Relaxed point defects in Cd2NaAlO4 (Pmn21)

Each is one defect in a periodic cell, named by the atoms that it adds and removes. Nearby atoms may have rearranged, and its site needn't be the most stable one. Unless it was free, the lattice is the bulk crystal's, which may come from another functional.

Li in place of one Cd atom (Al8Cd15LiNa8O32, charge +1), loosely relaxed in r2SCAN:
64
Lattice="7.1507 5.8006 -5.4756 7.1507 -5.8006 -5.4756 -7.1507 5.8006 -5.4756" pbc="T T T"
O 7.153 4.729 -14.736
Cd 8.992 3.981 -13.8
Cd 5.381 4.091 -13.705
O 3.558 6.94 -11.969
O 1.35 4.08 -11.743
O 8.678 4.006 -11.588
O 1.396 9.688 -11.566
O 3.532 1.107 -11.463
O 5.703 4.167 -11.55
Cd 5.769 2.029 -11.238
Cd 1.394 2.012 -11.134
Na 3.528 4.828 -11.057
Cd 8.981 1.879 -11.017
Al 7.237 4.861 -10.974
Cd 1.696 7.576 -11.024
Al 3.584 1.03 -9.5
O 0.064 4.566 -9.28
O 7.11 -1.135 -9.213
O 7.178 4.642 -9.22
O 3.565 -0.656 -9.05
O 2.094 1.84 -9.054
O 5.07 1.854 -9.107
O 2.124 7.649 -8.855
O 10.751 -0.643 -8.807
O -2.066 1.774 -8.848
O 9.228 1.794 -8.825
O 3.576 5.128 -8.789
Cd 8.974 -1.773 -8.43
Cd 5.259 -1.832 -8.296
Na 0.083 0.979 -8.252
Na 7.043 0.972 -8.285
Al 10.73 1.047 -8.256
Cd 5.329 3.898 -8.293
Na 0.188 6.617 -8.294
Al 3.588 6.829 -8.276
Cd -1.683 3.841 -8.243
Cd 1.868 3.879 -8.206
Cd 8.935 3.892 -8.242
O -1.883 7.597 -8.226
Al -3.371 6.749 -7.788
O 3.568 6.86 -6.515
O 5.515 -1.776 -6.066
O 1.487 3.835 -6.056
O -1.437 3.908 -6.074
O 5.607 3.865 -6.063
O 0.144 6.362 -6.053
O 6.923 0.729 -5.901
O 0.16 0.757 -5.934
Na -3.591 4.474 -5.783
Li 1.527 2.002 -5.706
Cd 5.329 -3.948 -5.574
Na 3.534 4.782 -5.613
Al 7.029 -1.007 -5.541
Cd -1.721 1.775 -5.545
Al 0.043 4.681 -5.507
Al 7.092 4.716 -5.55
Na 3.465 -0.802 -5.273
Cd 5.313 1.951 -5.054
O 3.078 1.528 -4.673
O -2.088 1.834 -3.352
O 2.497 1.817 -3.283
Na -0.011 0.955 -3.002
O 3.651 -0.719 -2.81
O -0.101 0.577 -0.724

Li in place of one Cd atom (Al8Cd15LiNa8O32, charge +3, atomic moments summing to 1.7 μB), loosely relaxed in r2SCAN:
64
Lattice="7.1507 5.8006 -5.4756 7.1507 -5.8006 -5.4756 -7.1507 5.8006 -5.4756" pbc="T T T"
O 7.169 4.682 -14.673
Cd 8.959 3.935 -13.717
Cd 5.389 3.956 -13.691
Al 3.587 6.81 -13.68
O 3.566 1.146 -11.9
O 10.713 1.052 -11.917
O 3.604 6.945 -11.926
O 7.077 0.67 -11.507
O 1.444 3.896 -11.517
O 8.633 3.929 -11.53
O 5.693 4.034 -11.511
O 1.518 9.717 -11.5
Na 3.579 4.843 -11.059
Cd 8.906 1.81 -10.985
Cd 1.768 7.595 -10.959
Al 0.032 10.503 -10.964
Cd 1.704 1.782 -10.906
Cd 5.392 1.974 -10.894
Al -0.028 4.719 -10.905
Al 7.196 4.777 -10.929
O 7.228 4.634 -9.167
O 7.002 -1.024 -9.135
O 0.02 4.659 -9.134
O -2.081 1.721 -8.837
O 9.231 1.733 -8.799
O 3.609 5.155 -8.769
O -2.048 7.631 -8.811
O 2.121 7.629 -8.776
O 10.733 -0.708 -8.673
O 3.559 -0.644 -8.694
O 2.038 1.808 -8.716
O 4.998 1.883 -8.746
Cd 1.901 3.945 -8.413
Cd -1.77 3.782 -8.287
Na 0.074 6.775 -8.314
Na -0.035 0.911 -8.219
Al 3.551 1.047 -8.187
Na 7.075 1.067 -8.214
Cd 8.991 3.836 -8.185
Cd 5.376 4.004 -8.218
Al 3.587 6.835 -8.205
Cd 5.267 -1.884 -8.112
Cd 8.832 -1.506 -8.149
Al -3.141 6.6 -8.027
O 3.517 1.048 -6.423
O -1.545 3.937 -6.081
O 5.634 -1.876 -5.952
O 7.153 0.6 -5.974
Li 1.78 1.492 -5.995
O 5.71 3.894 -6.048
O 1.337 4.001 -5.966
O 0.131 0.693 -5.874
Cd 5.359 1.786 -5.564
Cd 5.418 -4.035 -5.55
Na 3.541 -1.013 -5.494
Cd -1.714 1.785 -5.482
Na -3.608 4.772 -5.47
Na 3.742 4.831 -5.465
Al -0.267 4.868 -5.382
O 1.959 3.276 -5.027
O -2.075 1.825 -3.285
O 3.593 -0.707 -3.223
Na -0.033 0.922 -2.881
O 0.026 0.575 -0.621

Li in place of one Cd atom (Al8Cd15LiNa8O32, charge +2, atomic moments summing to 0.9 μB), loosely relaxed in r2SCAN:
64
Lattice="7.1507 5.8006 -5.4756 7.1507 -5.8006 -5.4756 -7.1507 5.8006 -5.4756" pbc="T T T"
O 7.188 4.702 -14.681
Cd 8.97 3.941 -13.695
Cd 5.421 3.961 -13.699
Al 3.593 6.802 -13.677
O 10.706 1.034 -11.913
O 3.562 1.177 -11.919
O 3.607 6.928 -11.925
O 7.065 0.656 -11.515
O 1.443 3.893 -11.536
O 8.642 3.93 -11.509
O 5.696 4.03 -11.514
O 1.518 9.718 -11.528
Na 3.581 4.833 -11.063
Cd 8.9 1.817 -10.991
Cd 1.777 7.606 -10.958
Al 0.043 10.509 -10.969
Cd 1.709 1.782 -10.891
Cd 5.391 1.974 -10.875
Al -0.024 4.718 -10.911
Al 7.203 4.776 -10.918
O 7.199 4.626 -9.157
O 6.998 -1.028 -9.141
O 0.032 4.643 -9.14
O 3.551 -0.632 -8.761
O -2.07 1.705 -8.837
O 9.233 1.711 -8.797
O 3.605 5.164 -8.773
O -2.042 7.636 -8.817
O 2.106 7.629 -8.773
O 10.743 -0.722 -8.667
O 2.043 1.817 -8.715
O 4.991 1.874 -8.738
Cd 1.911 3.944 -8.378
Cd -1.763 3.769 -8.296
Na 0.066 6.77 -8.327
Cd 8.832 -1.511 -8.169
Na -0.005 0.905 -8.182
Al 3.544 1.028 -8.161
Na 7.072 1.07 -8.211
Cd 8.973 3.826 -8.217
Cd 5.362 3.994 -8.203
Al 3.578 6.846 -8.203
Cd 5.227 -1.858 -8.122
Al -3.137 6.607 -8.037
O 3.497 1.059 -6.407
O -1.546 3.93 -6.093
O 5.636 -1.877 -5.953
O 7.153 0.6 -5.969
Li 1.781 1.495 -5.956
O 5.711 3.912 -6.037
O 1.362 4.024 -5.96
O 0.131 0.691 -5.869
Cd 5.41 -4.043 -5.557
Cd 5.337 1.794 -5.583
Na 3.535 -0.993 -5.493
Cd -1.714 1.779 -5.466
Na -3.613 4.78 -5.511
Na 3.736 4.818 -5.474
Al -0.262 4.851 -5.393
O 1.988 3.293 -5.001
O -2.083 1.839 -3.271
O 3.601 -0.709 -3.213
Na -0.062 0.91 -2.874
O 0.038 0.585 -0.625

Li in place of one Cd atom (Al20Cd39LiNa20O80, charge -1), relaxed in r2SCAN:
160
Lattice="-14.3014 0 0 -7.1507 -5.8006 10.9512 -7.1507 11.6012 5.4756" pbc="T T T"
O -12.205 1.843 2.073
O -10.74 -0.62 2.232
O -3.572 -0.633 2.211
O -16.37 1.827 2.167
O -9.252 1.829 2.169
O -5.048 1.837 2.157
Na -7.158 0.98 2.666
Al -3.562 1.061 2.74
Cd -16.101 3.957 2.713
Cd -8.984 3.957 2.703
Cd -5.339 3.963 2.691
Na -14.233 0.987 2.752
Al -10.763 1.083 2.764
Cd -12.504 3.89 2.829
O -17.854 1.147 4.502
O -10.86 1.238 4.504
O -17.883 6.922 4.47
O -10.731 6.896 4.489
O -12.822 -1.863 4.886
O -15.764 -1.796 4.884
O -8.665 -1.805 4.901
O -5.689 -1.822 4.881
O -7.177 0.664 4.95
O -15.813 3.974 4.902
O -8.632 3.966 4.887
O -5.669 3.964 4.881
O -14.301 6.417 4.921
O -7.147 6.439 4.928
O -8.629 9.74 4.881
O -19.966 9.759 4.876
O -15.791 9.752 4.887
O -12.823 9.751 4.9
O -14.176 0.685 5.028
O -12.848 3.866 4.97
Na -17.871 -0.95 5.383
Na -10.802 -0.847 5.39
Cd -15.962 1.821 5.416
Cd -9.011 1.832 5.416
Cd -5.392 1.839 5.433
Na -17.884 4.824 5.389
Na -10.765 4.758 5.391
Cd -19.693 7.64 5.436
Cd -16.057 7.618 5.431
Cd -12.549 7.614 5.436
Cd -8.92 7.617 5.439
Al -7.151 10.545 5.446
Na -17.883 10.638 5.418
Na -10.719 10.616 5.403
Al -14.268 -1.009 5.47
Al -7.171 -1.03 5.462
Li -12.505 1.872 5.463
Al -14.299 4.714 5.471
Al -7.153 4.744 5.458
Al -14.31 10.54 5.465
O -14.294 -1.185 7.232
O -7.153 -1.124 7.223
O -14.331 4.72 7.241
O -7.152 4.687 7.223
O -21.447 10.505 7.21
O -14.314 10.483 7.23
O -12.177 1.815 7.509
O -16.395 -3.969 7.607
O -12.201 -3.987 7.642
O -9.24 -3.973 7.631
O -5.059 -3.974 7.609
O -19.359 1.834 7.628
O -16.391 1.825 7.621
O -9.217 1.818 7.634
O -19.361 7.646 7.623
O -12.208 7.648 7.627
O -16.403 7.651 7.623
O -9.24 7.652 7.63
O -10.711 -0.657 7.686
O -17.876 -0.644 7.662
O -17.888 5.165 7.67
O -10.728 5.17 7.678
Na -14.238 0.965 8.002
Na -7.148 0.963 8.133
Cd -12.493 3.878 8.056
Na -21.449 6.771 8.133
Na -14.302 6.775 8.14
Cd -12.468 -1.851 8.173
Cd -19.635 -1.848 8.153
Cd -16.121 -1.845 8.175
Cd -8.96 -1.848 8.184
Al -17.872 1.048 8.192
Al -10.739 1.059 8.159
Cd -16.127 3.941 8.161
Cd -8.98 3.944 8.154
Cd -19.643 3.954 8.175
Al -17.881 6.856 8.198
Al -10.725 6.859 8.199
Cd -19.644 9.77 8.184
Cd -16.136 9.776 8.185
Cd -12.49 9.769 8.169
Cd -8.949 9.776 8.176
O -17.872 -4.7 9.937
O -10.737 1.121 9.937
O -10.713 -4.694 9.977
O -17.878 1.105 9.96
O -17.88 6.916 9.962
O -10.72 6.952 9.963
O -19.976 -1.841 10.33
O -12.833 3.973 10.301
O -14.308 -5.168 10.418
O -7.157 -5.18 10.356
O -15.794 -1.853 10.368
O -12.819 -1.857 10.367
O -8.629 -1.849 10.376
O -21.451 0.631 10.427
O -14.297 0.619 10.367
O -22.936 3.961 10.356
O -19.971 3.958 10.369
O -15.8 3.957 10.362
O -21.452 6.437 10.412
O -14.321 6.45 10.426
Na -10.727 -0.968 10.849
Na -10.741 4.836 10.818
Cd -19.702 -3.965 10.872
Cd -16.083 -3.972 10.934
Cd -12.538 -3.975 10.916
Cd -8.891 -3.972 10.933
Al -21.443 -1.066 10.947
Al -14.305 -1.064 10.924
Na -17.899 -0.989 10.885
Cd -23.224 1.834 10.887
Cd -19.687 1.834 10.916
Cd -16.047 1.824 10.886
Cd -12.555 1.86 10.861
Al -21.457 4.745 10.936
Al -14.307 4.741 10.91
Na -17.877 4.831 10.867
Cd -19.691 7.639 10.927
Cd -23.193 7.679 10.898
Cd -16.079 7.671 10.914
Cd -12.55 7.651 10.897
O -21.426 -1.152 12.707
O -14.311 -1.128 12.691
O -21.454 4.679 12.703
O -14.296 4.651 12.679
O -10.721 -0.648 13.136
O -23.544 1.829 13.087
O -19.359 1.839 13.108
O -16.402 1.809 13.086
O -12.21 1.827 13.066
O -25.029 5.151 13.116
O -17.913 -0.665 13.159
O -17.868 5.146 13.158
Na -21.447 0.939 13.59
Na -14.301 0.954 13.592
Cd -23.275 3.95 13.644
Cd -16.109 3.93 13.637
Cd -12.48 3.943 13.636
Na -14.303 6.748 13.566
Na -21.457 6.775 13.612
Al -25.03 1.046 13.655
Al -17.886 1.027 13.674
Cd -19.639 3.957 13.659
Al -25.025 6.841 13.651
Al -17.866 6.838 13.688
